Relaxed crystal structures

Cu15AgGa4 (P4/mmm), relaxed in r2SCAN:
{"group": "P4/mmm", "cell": {"a": 3.686, "c": 18.104}, "sites": [["Cu", "1a", 0, 0, 0], ["Cu", "2e", 0, 0.5, 0.5], ["Cu", "2g", 0, 0, 0.2044], ["Cu", "2g", 0, 0, 0.4009], ["Cu", "4i", 0, 0.5, 0.1053], ["Cu", "4i", 0, 0.5, 0.3023], ["Ag", "1c", 0.5, 0.5, 0], ["Ga", "2h", 0.5, 0.5, 0.2023], ["Ga", "2h", 0.5, 0.5, 0.4013]]}
